Relaxed structures: Pnma Ni2Si(101) on P-3m1 SrZn2P2(0001)

2 cells of Ni2Si(101) on 4 of SrZn2P2(0001), with [010] along [1-100]; the film is strained by −4.7% and −4.8% in the plane and +7.0% along its normal. The learned potential PET-MAD placed the film on the substrate, for up to three pairs of terminations. DFT then relaxed up to 6 Å on each side of the interface, with the rest of the substrate held and the rest of the film rigid, and the same atoms of each slab alone.

The interface (48 Ni, 32 P, 24 Si, 16 Sr and 32 Zn atoms), relaxed in r2SCAN+rVV10:
152
Lattice="0 7.0461 0 -8.1361 0 0 0 0 53.76" pbc="T T F"
Zn -6.104 1.176 7.131
Zn -2.036 1.176 7.131
Zn -4.07 4.699 7.131
Zn -0.002 4.699 7.131
P -4.071 2.349 7.479
P -0.003 2.349 7.479
P -6.105 5.872 7.479
P -2.037 5.872 7.479
Sr -4.07 0.001 9.545
Sr -0.002 0.001 9.545
Sr -6.104 3.524 9.545
Sr -2.036 3.524 9.545
P -6.103 1.174 11.48
P -2.035 1.174 11.48
P -4.069 4.697 11.48
P -0.001 4.697 11.48
Zn -4.068 2.349 12.144
Zn 0 2.349 12.144
Zn -6.102 5.872 12.144
Zn -2.034 5.872 12.144
Zn -6.102 1.174 13.987
Zn -2.034 1.174 13.987
Zn -4.068 4.697 13.987
Zn 0 4.697 13.987
P -4.068 2.349 14.653
P 0 2.349 14.653
P -6.102 5.872 14.653
P -2.034 5.872 14.653
Sr -4.068 0 16.605
Sr 0 0 16.605
Sr -6.102 3.523 16.605
Sr -2.034 3.523 16.605
P -6.102 1.174 18.556
P -2.034 1.174 18.556
P -4.068 4.697 18.556
P 0 4.697 18.556
Zn -4.068 2.349 19.223
Zn 0 2.349 19.223
Zn -6.102 5.872 19.223
Zn -2.034 5.872 19.223
Zn -6.102 1.174 21.066
Zn -2.034 1.174 21.066
Zn -4.068 4.697 21.066
Zn 0 4.697 21.066
P -4.068 2.349 21.733
P 0 2.349 21.733
P -6.102 5.872 21.733
P -2.034 5.872 21.733
Sr -4.068 0 23.684
Sr 0 0 23.684
Sr -6.102 3.523 23.684
Sr -2.034 3.523 23.684
P -6.102 1.174 25.635
P -2.034 1.174 25.635
P -4.068 4.697 25.635
P 0 4.697 25.635
Zn -4.068 2.349 26.302
Zn 0 2.349 26.302
Zn -6.102 5.872 26.302
Zn -2.034 5.872 26.302
Zn -6.102 1.174 28.145
Zn -2.034 1.174 28.145
Zn -4.068 4.697 28.145
Zn 0 4.697 28.145
P -4.065 2.347 28.819
P 0 2.355 28.81
P -6.098 5.865 28.798
P -2.043 5.859 28.803
Sr -4.078 7.032 30.725
Sr -0.008 7.028 30.705
Sr -6.09 3.55 30.76
Sr -2.027 3.528 30.788
P -6.163 1.219 32.53
P -2.007 1.164 32.579
P -8.107 4.69 32.698
Zn -4.071 2.127 33.23
Zn -1.982 5.928 33.237
Zn -6.225 6.063 33.34
P -4.064 4.644 33.415
Zn -8.119 2.311 33.526
Ni -2.3 1.057 34.824
Ni -5.957 1.456 34.759
Ni -8.079 4.542 34.99
Ni -5.5 4.943 35.268
Ni -3.988 3.058 35.398
Ni -2.673 5.11 35.413
Si -1.635 3.098 35.536
Si -0.946 6.513 35.648
Ni -4.324 6.997 35.645
Ni -0.036 1.544 35.971
Si -6.636 6.751 36.049
Si -6.399 3.169 36.167
Si -4.247 1.627 37.043
Si -4.165 5.128 37.11
Ni -2.507 6.994 37.275
Ni -2.65 3.412 37.5
Ni -0.119 3.513 37.499
Ni -6.386 5.123 37.712
Ni -6.477 1.578 37.821
Ni -0.047 6.861 37.802
Si -1.266 1.666 38.075
Si -1.463 5.185 38.084
Ni -4.866 3.347 38.445
Ni -4.787 6.89 38.393
Ni -3.276 1.595 39.187
Ni -3.331 5.113 39.337
Si -6.872 3.346 39.395
Si -6.703 6.853 39.528
Ni -8.08 5.134 39.739
Ni -8.05 1.544 39.849
Ni -1.661 3.343 39.776
Ni -1.72 6.881 39.803
Ni -5.587 1.626 40.307
Ni -5.611 5.053 40.312
Si -3.869 3.317 40.574
Si -3.921 6.905 40.555
Si -1.594 1.574 41.352
Si -1.594 5.097 41.352
Ni -8.073 3.342 41.569
Ni -8.073 6.865 41.569
Ni -3.811 1.583 42.088
Ni -5.552 3.347 42.102
Ni -3.811 5.106 42.088
Ni -5.552 6.87 42.102
Si -6.88 1.583 42.318
Si -6.88 5.106 42.318
Ni -2.202 3.34 42.679
Ni -2.202 6.864 42.679
Ni -0.66 1.579 43.468
Ni -0.66 5.102 43.468
Si -4.139 3.341 43.902
Si -4.139 6.864 43.902
Ni -7.205 3.341 44.031
Ni -7.205 6.864 44.031
Ni -5.46 1.579 44.083
Ni -5.46 5.102 44.083
Ni -2.892 1.579 44.432
Ni -2.892 5.102 44.432
Si -1.234 3.34 44.871
Si -1.234 6.863 44.871
Si -7.117 1.579 45.695
Si -7.117 5.102 45.695
Ni -5.545 3.34 45.889
Ni -5.545 6.863 45.889
Ni -3.068 3.34 46.216
Ni -3.068 6.863 46.216
Ni -1.38 1.578 46.328
Ni -1.38 5.101 46.328
Si -4.306 1.579 46.472
Si -4.306 5.102 46.472
Ni -7.952 3.341 46.698
Ni -7.952 6.864 46.698

The strained slab of Pnma Ni2Si(101) alone (48 Ni and 24 Si atoms), relaxed in r2SCAN+rVV10:
72
Lattice="0 7.0461 0 -8.1361 0 0 0 0 25.6" pbc="T T F"
Ni -5.835 1.668 7.034
Si -1.71 3.341 7.017
Ni -5.835 5.015 7.034
Ni -4.13 3.341 7.268
Si -1.093 6.864 7.293
Ni -2.589 1.404 7.421
Ni -2.589 5.279 7.421
Ni -4.432 6.865 7.571
Ni -0.177 1.808 7.805
Ni -0.177 4.875 7.805
Si -6.781 6.865 7.785
Si -6.523 3.342 8.174
Si -4.355 1.64 8.841
Si -4.355 5.043 8.841
Ni -2.642 3.341 9.209
Ni -2.666 6.864 9.277
Ni -6.514 1.53 9.647
Ni -6.514 5.153 9.647
Ni -0.131 6.864 9.557
Ni -0.122 3.341 9.715
Si -1.438 1.576 9.866
Si -1.438 5.106 9.865
Ni -4.916 3.342 10.281
Ni -4.877 6.865 10.264
Ni -3.374 1.592 11.053
Ni -3.374 5.091 11.053
Si -6.836 6.866 11.334
Si -6.826 3.343 11.411
Ni -0.018 1.575 11.631
Ni -0.018 5.108 11.63
Ni -1.778 6.863 11.638
Ni -1.783 3.34 11.653
Ni -5.649 1.57 12.154
Ni -5.649 5.118 12.154
Si -3.957 3.343 12.414
Si -3.96 6.866 12.391
Si -1.68 1.574 13.191
Si -1.68 5.097 13.191
Ni -0.023 3.342 13.409
Ni -0.023 6.865 13.409
Ni -3.897 1.583 13.928
Ni -5.637 3.348 13.941
Ni -3.897 5.106 13.928
Ni -5.637 6.871 13.941
Si -6.965 1.583 14.157
Si -6.965 5.106 14.157
Ni -2.287 3.341 14.518
Ni -2.287 6.864 14.518
Ni -0.746 1.58 15.307
Ni -0.746 5.103 15.307
Si -4.224 3.341 15.742
Si -4.224 6.864 15.742
Ni -5.546 1.579 15.923
Ni -7.291 3.342 15.87
Ni -5.546 5.103 15.923
Ni -7.291 6.865 15.87
Ni -2.978 1.58 16.271
Ni -2.978 5.103 16.271
Si -1.319 3.34 16.711
Si -1.319 6.863 16.711
Si -7.203 1.579 17.535
Si -7.203 5.102 17.535
Ni -5.631 3.341 17.728
Ni -5.631 6.864 17.728
Ni -3.154 3.341 18.056
Ni -3.154 6.864 18.056
Ni -1.466 1.579 18.167
Ni -1.466 5.102 18.167
Si -4.391 1.579 18.311
Si -4.391 5.102 18.311
Ni -8.038 3.341 18.537
Ni -8.038 6.864 18.537

The interface (48 Ni, 32 P, 24 Si, 16 Sr and 32 Zn atoms), relaxed in r2SCAN+rVV10:
152
Lattice="0 7.0461 0 -8.1361 0 0 0 0 53.76" pbc="T T F"
Zn -6.104 1.176 7.032
Zn -2.036 1.176 7.032
Zn -4.07 4.699 7.032
Zn -0.002 4.699 7.032
P -4.071 2.349 7.379
P -0.003 2.349 7.379
P -6.105 5.872 7.379
P -2.037 5.872 7.379
Sr -4.07 0.001 9.446
Sr -0.002 0.001 9.446
Sr -6.104 3.524 9.446
Sr -2.036 3.524 9.446
P -6.103 1.174 11.381
P -2.035 1.174 11.381
P -4.069 4.697 11.381
P -0.001 4.697 11.381
Zn -4.068 2.349 12.044
Zn 0 2.349 12.044
Zn -6.102 5.872 12.044
Zn -2.034 5.872 12.044
Zn -6.102 1.174 13.887
Zn -2.034 1.174 13.887
Zn -4.068 4.697 13.887
Zn 0 4.697 13.887
P -4.068 2.349 14.554
P 0 2.349 14.554
P -6.102 5.872 14.554
P -2.034 5.872 14.554
Sr -4.068 0 16.505
Sr 0 0 16.505
Sr -6.102 3.523 16.505
Sr -2.034 3.523 16.505
P -6.102 1.174 18.457
P -2.034 1.174 18.457
P -4.068 4.697 18.457
P 0 4.697 18.457
Zn -4.068 2.349 19.124
Zn 0 2.349 19.124
Zn -6.102 5.872 19.124
Zn -2.034 5.872 19.124
Zn -6.102 1.174 20.967
Zn -2.034 1.174 20.967
Zn -4.068 4.697 20.967
Zn 0 4.697 20.967
P -4.068 2.349 21.634
P 0 2.349 21.634
P -6.102 5.872 21.634
P -2.034 5.872 21.634
Sr -4.068 0 23.585
Sr 0 0 23.585
Sr -6.102 3.523 23.585
Sr -2.034 3.523 23.585
P -6.102 1.174 25.536
P -2.034 1.174 25.536
P -4.068 4.697 25.536
P 0 4.697 25.536
Zn -4.068 2.349 26.203
Zn 0 2.349 26.203
Zn -6.102 5.872 26.203
Zn -2.034 5.872 26.203
Zn -6.102 1.174 28.046
Zn -2.034 1.174 28.046
Zn -4.068 4.697 28.046
Zn 0 4.697 28.046
P -8.133 2.327 28.711
P -4.074 2.352 28.701
P -6.108 5.863 28.708
P -2.026 5.866 28.711
Sr -4.085 0.031 30.628
Sr -2.014 3.478 30.627
Sr -6.147 3.514 30.656
Sr -8.108 7.002 30.685
P -4.059 4.706 32.285
P -6.101 1.11 32.724
P -2.066 1.155 32.678
P -8.106 4.61 32.979
Zn -2.056 5.807 32.973
Zn -8.132 2.227 33.164
Zn -4.264 2.506 33.171
Zn -5.873 5.822 33.388
Ni -1.357 0.638 34.898
Ni -6.826 1.058 34.986
Ni -6.92 4.15 35.038
Ni -1.269 4.584 35.012
Si -2.769 2.572 35.08
Si -3.137 6.083 35.127
Ni -4.989 2.592 35.617
Si -0.21 2.569 35.747
Ni -5.268 6.108 35.719
Si -7.787 6.151 35.71
Ni -3.449 0.835 36.4
Ni -3.41 4.299 36.395
Si -5.548 4.324 37.047
Ni -1.841 6.109 37.044
Si -5.569 0.842 37.079
Ni -0.236 0.778 37.301
Ni -1.904 2.563 37.264
Ni -6.799 2.595 37.444
Ni -0.272 4.381 37.408
Ni -6.698 6.092 37.753
Ni -4.305 2.583 38.139
Ni -4.224 6.095 38.119
Si -2.492 0.756 38.45
Si -2.49 4.394 38.453
Si -0.301 2.571 39.064
Si -0.34 6.124 39.087
Ni -6.789 0.891 39.334
Ni -6.783 4.267 39.351
Ni -4.253 0.8 39.906
Ni -2.462 2.574 39.908
Ni -4.25 4.357 39.91
Si -5.625 6.101 40.04
Ni -2.47 6.105 39.969
Si -5.56 2.578 40.113
Ni -0.876 0.822 40.503
Ni -0.875 4.343 40.478
Ni -7.522 2.582 41.283
Ni -7.522 6.105 41.283
Si -2.828 0.815 41.639
Si -2.828 4.338 41.639
Ni -5.919 0.816 41.815
Ni -5.919 4.338 41.815
Ni -4.154 2.576 41.852
Ni -4.154 6.099 41.852
Ni -1.652 2.577 42.39
Ni -1.652 6.1 42.39
Si -8.092 0.817 42.654
Si -8.092 4.34 42.654
Si -5.891 2.576 43.333
Si -5.891 6.099 43.333
Ni -4.17 0.814 43.611
Ni -4.17 4.337 43.611
Ni -1.627 0.814 44.203
Ni -8.079 2.578 44.185
Ni -1.627 4.337 44.203
Ni -8.079 6.101 44.185
Si -2.944 2.575 44.495
Si -2.944 6.098 44.495
Ni -6.503 0.816 44.644
Ni -6.503 4.339 44.644
Ni -4.935 2.577 45.444
Ni -4.935 6.1 45.444
Ni -3.31 0.816 46.037
Ni -3.31 4.339 46.037
Si -0.235 0.813 46.106
Si -0.235 4.337 46.106
Ni -1.514 2.575 46.207
Ni -1.514 6.098 46.207
Ni -7.051 2.576 46.525
Ni -7.051 6.099 46.525
Si -5.48 0.814 46.762
Si -5.48 4.337 46.762

The strained slab of Pnma Ni2Si(101) alone (48 Ni and 24 Si atoms), relaxed in r2SCAN+rVV10:
72
Lattice="0 7.0461 0 -8.1361 0 0 0 0 25.6" pbc="T T F"
Si -3.052 2.554 6.93
Si -2.815 6.078 6.921
Si -7.642 2.553 6.972
Ni -1.279 1.11 7.119
Ni -1.278 3.996 7.119
Ni -6.933 0.537 7.356
Ni -6.933 4.569 7.358
Ni -5.221 2.554 7.538
Si -0.373 6.077 7.521
Ni -4.995 6.077 7.616
Ni -3.484 0.804 8.23
Ni -3.483 4.305 8.228
Si -5.542 0.8 9.07
Ni -1.954 2.554 9.072
Si -5.541 4.309 9.07
Ni -2.033 6.078 9.107
Ni -6.955 2.555 9.275
Ni -6.858 6.077 9.376
Ni -0.426 0.754 9.479
Ni -0.427 4.356 9.482
Ni -4.372 2.554 10.054
Ni -4.339 6.078 10.084
Si -2.61 0.815 10.345
Si -2.612 4.294 10.344
Si -0.32 2.554 10.983
Si -0.288 6.079 11.028
Ni -6.742 0.818 11.18
Ni -6.742 4.292 11.181
Ni -4.279 0.794 11.84
Ni -2.486 2.555 11.848
Ni -4.279 4.315 11.84
Ni -2.472 6.078 11.838
Si -5.63 6.077 12.022
Si -5.613 2.554 12.054
Ni -0.876 0.799 12.395
Ni -0.876 4.313 12.394
Ni -7.538 2.558 13.202
Ni -7.538 6.081 13.202
Si -2.844 0.791 13.558
Si -2.844 4.314 13.558
Ni -5.935 0.792 13.734
Ni -5.935 4.315 13.734
Ni -4.17 2.553 13.771
Ni -4.17 6.076 13.771
Ni -1.669 2.553 14.309
Ni -1.669 6.076 14.309
Si -8.108 0.794 14.573
Si -8.108 4.317 14.573
Si -5.907 2.553 15.253
Si -5.907 6.076 15.253
Ni -4.186 0.79 15.53
Ni -4.186 4.313 15.53
Ni -1.643 0.791 16.122
Ni -8.095 2.554 16.104
Ni -1.643 4.314 16.122
Ni -8.095 6.077 16.104
Si -2.961 2.552 16.414
Si -2.961 6.075 16.414
Ni -6.519 0.793 16.562
Ni -6.519 4.316 16.562
Ni -4.951 2.553 17.363
Ni -4.951 6.076 17.363
Ni -3.326 0.792 17.956
Si -0.251 0.79 18.025
Ni -3.326 4.315 17.956
Si -0.251 4.313 18.025
Ni -1.53 2.552 18.126
Ni -1.53 6.075 18.126
Ni -7.067 2.552 18.444
Ni -7.067 6.075 18.444
Si -5.496 0.791 18.681
Si -5.496 4.314 18.681

The interface (48 Ni, 32 P, 24 Si, 16 Sr and 32 Zn atoms), relaxed in r2SCAN+rVV10:
152
Lattice="0 7.0461 0 -8.1361 0 0 0 0 53.76" pbc="T T F"
Zn -6.104 1.176 6.871
Zn -2.036 1.176 6.871
Zn -4.07 4.699 6.871
Zn -0.002 4.699 6.871
P -4.071 2.349 7.218
P -0.003 2.349 7.218
P -6.105 5.872 7.218
P -2.037 5.872 7.218
Sr -4.07 0.001 9.284
Sr -0.002 0.001 9.284
Sr -6.104 3.524 9.284
Sr -2.036 3.524 9.284
P -6.103 1.174 11.219
P -2.035 1.174 11.219
P -4.069 4.697 11.219
P -0.001 4.697 11.219
Zn -4.068 2.349 11.883
Zn 0 2.349 11.883
Zn -6.102 5.872 11.883
Zn -2.034 5.872 11.883
Zn -6.102 1.174 13.726
Zn -2.034 1.174 13.726
Zn -4.068 4.697 13.726
Zn 0 4.697 13.726
P -4.068 2.349 14.393
P 0 2.349 14.393
P -6.102 5.872 14.393
P -2.034 5.872 14.393
Sr -4.068 0 16.344
Sr 0 0 16.344
Sr -6.102 3.523 16.344
Sr -2.034 3.523 16.344
P -6.102 1.174 18.295
P -2.034 1.174 18.295
P -4.068 4.697 18.295
P 0 4.697 18.295
Zn -4.068 2.349 18.962
Zn 0 2.349 18.962
Zn -6.102 5.872 18.962
Zn -2.034 5.872 18.962
Zn -6.102 1.174 20.805
Zn -2.034 1.174 20.805
Zn -4.068 4.697 20.805
Zn 0 4.697 20.805
P -4.068 2.349 21.472
P 0 2.349 21.472
P -6.102 5.872 21.472
P -2.034 5.872 21.472
Sr -4.068 0 23.423
Sr 0 0 23.423
Sr -6.102 3.523 23.423
Sr -2.034 3.523 23.423
P -6.102 1.174 25.374
P -2.034 1.174 25.374
P -4.068 4.697 25.374
P 0 4.697 25.374
Zn -4.068 2.349 26.041
Zn 0 2.349 26.041
Zn -6.102 5.872 26.041
Zn -2.034 5.872 26.041
Zn -6.102 1.174 27.884
Zn -2.034 1.174 27.884
Zn -4.068 4.697 27.884
Zn 0 4.697 27.884
P -8.13 2.333 28.541
P -4.074 2.36 28.542
P -6.108 5.861 28.549
P -2.029 5.874 28.551
Sr -4.092 0.036 30.445
Sr -6.157 3.496 30.521
Sr -1.98 3.527 30.465
Sr -8.115 7.031 30.53
P -2.029 1.171 32.216
P -4.045 4.707 32.237
P -6.138 1.244 32.729
P -0.028 4.677 32.776
Zn -3.887 2.328 32.952
Zn -6.145 5.904 32.99
Zn -0.179 2.292 33.245
Zn -2.048 6.01 33.202
Si -4.414 4.383 34.489
Ni -7.216 0.768 34.83
Ni -5.379 2.363 34.855
Ni -7.179 4.368 34.87
Si -3.798 0.778 35.122
Ni -5.331 6.22 35.249
Ni -2.967 2.843 35.51
Ni -2.863 5.819 35.52
Si -1.179 0.744 35.712
Si -1.138 4.32 35.82
Si -7.196 2.509 36.35
Si -7.248 6.16 36.429
Ni -5.456 4.214 36.702
Ni -5.527 0.871 36.903
Ni -2.951 0.784 37.264
Ni -1.208 2.53 37.312
Ni -2.942 4.333 37.42
Ni -1.196 6.103 37.381
Si -4.32 6.061 37.508
Si -4.248 2.568 37.572
Ni -7.716 4.31 37.737
Ni -7.75 0.822 37.923
Ni -6.244 2.569 38.645
Ni -6.259 6.069 38.627
Si -1.55 0.79 39.055
Si -1.457 4.32 39.066
Ni -4.628 0.79 39.267
Ni -2.841 2.573 39.318
Ni -4.664 4.321 39.291
Ni -2.869 6.067 39.298
Ni -0.344 2.535 39.808
Ni -0.343 6.097 39.818
Si -6.782 0.794 40.043
Si -6.845 4.316 40
Si -4.552 2.553 40.832
Si -4.552 6.076 40.832
Ni -2.867 0.804 41.065
Ni -2.867 4.327 41.065
Ni -0.339 0.786 41.602
Ni -6.752 2.548 41.588
Ni -0.339 4.309 41.602
Ni -6.752 6.071 41.588
Si -1.668 2.555 41.794
Si -1.668 6.078 41.794
Ni -5.145 0.789 42.183
Ni -5.145 4.312 42.183
Ni -3.603 2.553 42.95
Ni -3.603 6.076 42.95
Si -7.079 0.791 43.418
Si -7.079 4.314 43.418
Ni -2.009 0.791 43.48
Ni -2.009 4.314 43.48
Ni -0.271 2.552 43.603
Ni -0.271 6.076 43.603
Ni -5.834 2.552 43.957
Ni -5.834 6.075 43.957
Si -4.166 0.792 44.384
Si -4.166 4.315 44.384
Si -2.123 2.554 44.998
Si -2.123 6.077 44.998
Ni -0.354 0.791 45.4
Ni -0.354 4.314 45.4
Ni -5.999 0.791 45.7
Ni -5.999 4.314 45.7
Ni -4.305 2.553 45.869
Ni -4.305 6.076 45.869
Si -7.203 2.553 46.124
Si -7.203 6.076 46.124
Ni -2.695 0.792 46.273
Ni -2.695 4.315 46.273
Ni -1.138 2.554 46.962
Ni -1.138 6.077 46.962

The strained slab of Pnma Ni2Si(101) alone (48 Ni and 24 Si atoms), relaxed in r2SCAN+rVV10:
72
Lattice="0 7.0461 0 -8.1361 0 0 0 0 25.6" pbc="T T F"
Si -4.531 4.324 6.658
Si -3.882 0.801 6.891
Ni -7.11 4.324 6.948
Ni -7.386 0.801 7.126
Ni -5.409 2.388 7.073
Ni -5.409 6.259 7.074
Ni -2.945 2.801 7.392
Ni -2.944 5.847 7.392
Si -1.425 0.801 7.478
Si -1.121 4.324 7.65
Si -7.27 2.597 8.42
Si -7.27 6.051 8.42
Ni -5.546 4.324 8.803
Ni -5.58 0.801 8.877
Ni -3.019 0.801 9.153
Ni -1.266 2.536 9.247
Ni -1.266 6.112 9.247
Ni -2.989 4.324 9.261
Si -4.324 2.566 9.424
Si -4.324 6.082 9.423
Ni -7.789 0.801 9.873
Ni -7.809 4.324 9.877
Ni -6.268 2.574 10.622
Ni -6.268 6.073 10.622
Si -1.613 0.802 10.939
Si -1.591 4.325 10.997
Ni -4.667 0.802 11.21
Ni -2.926 2.566 11.221
Ni -4.672 4.324 11.216
Ni -2.926 6.089 11.221
Ni -0.411 2.547 11.736
Ni -0.411 6.1 11.736
Si -6.838 0.799 11.985
Si -6.841 4.322 12.002
Si -4.609 2.563 12.766
Si -4.609 6.086 12.766
Ni -2.925 0.813 12.999
Ni -2.925 4.336 12.999
Ni -0.396 0.796 13.536
Ni -6.81 2.558 13.523
Ni -0.396 4.319 13.536
Ni -6.81 6.081 13.523
Si -1.725 2.565 13.729
Si -1.725 6.088 13.729
Ni -5.202 0.799 14.118
Ni -5.202 4.322 14.118
Ni -3.661 2.563 14.884
Ni -3.661 6.086 14.884
Si -7.136 0.8 15.352
Ni -2.066 0.801 15.415
Si -7.136 4.324 15.352
Ni -2.066 4.324 15.415
Ni -0.328 2.562 15.537
Ni -0.328 6.085 15.537
Ni -5.892 2.562 15.891
Ni -5.892 6.085 15.891
Si -4.224 0.801 16.318
Si -4.224 4.324 16.318
Si -2.18 2.564 16.933
Si -2.18 6.087 16.933
Ni -0.411 0.801 17.335
Ni -0.411 4.324 17.335
Ni -6.056 0.801 17.635
Ni -6.056 4.324 17.635
Ni -4.363 2.563 17.803
Ni -4.363 6.086 17.803
Si -7.26 2.563 18.059
Si -7.26 6.086 18.059
Ni -2.753 0.802 18.207
Ni -2.753 4.325 18.207
Ni -1.196 2.563 18.896
Ni -1.196 6.086 18.896
